Relaxed structures: WPt4

In WPt4, every Pt atom was replaced by Rh, Pd or Ir. Each began in the structure of WPt4, and the atoms and the lattice relaxed within its symmetry.

WRh4 (I4/m), relaxed in PBEsol (GPAW):
{"group": "I4/m", "cell": {"a": 6.034, "c": 3.836}, "sites": [["Rh", "8h", 0.1034, 0.7022, 0.5], ["W", "2a", 0, 0, 0]]}

WIr4 (I4/m), held on the lattice of WPt4, relaxed in r2SCAN (VASP):
{"group": "I4/m", "cell": {"a": 6.253, "c": 3.906}, "sites": [["Ir", "8h", 0.1042, 0.7056, 0.5], ["W", "2a", 0, 0, 0]]}

WIr4 (I4/m), held on the lattice of WPt4, relaxed in PBEsol (GPAW):
{"group": "I4/m", "cell": {"a": 6.214, "c": 3.887}, "sites": [["Ir", "8h", 0.1037, 0.7047, 0.5], ["W", "2a", 0, 0, 0]]}
